Relaxed structures: CdSe/MgSe on CdSe(001)

Each layer is strained to the substrate's lattice, and an alloy is one quasirandom cell.

A superlattice of the two layers (Cd6Mg6Se12), relaxed in r2SCAN:
24
Lattice="4.324 0 0 0 4.324 0 0 0 35.2966" pbc="T T T"
Cd 0 0 0.765
Se 2.162 0 2.299
Cd 2.162 2.162 3.831
Se 0 2.162 5.364
Cd 0 0 6.897
Se 2.162 0 8.431
Cd 2.162 2.162 9.964
Se 0 2.162 11.499
Cd 0 0 13.034
Se 2.162 0 14.569
Cd 2.162 2.162 16.106
Se 0 2.162 17.649
Mg 0 0 19.045
Se 2.162 0 20.455
Mg 2.162 2.162 21.865
Se 0 2.162 23.275
Mg 0 0 24.684
Se 2.162 0 26.093
Mg 2.162 2.162 27.501
Se 0 2.162 28.909
Mg 0 0 30.316
Se 2.162 0 31.722
Mg 2.162 2.162 33.127
Se 0 2.162 34.519
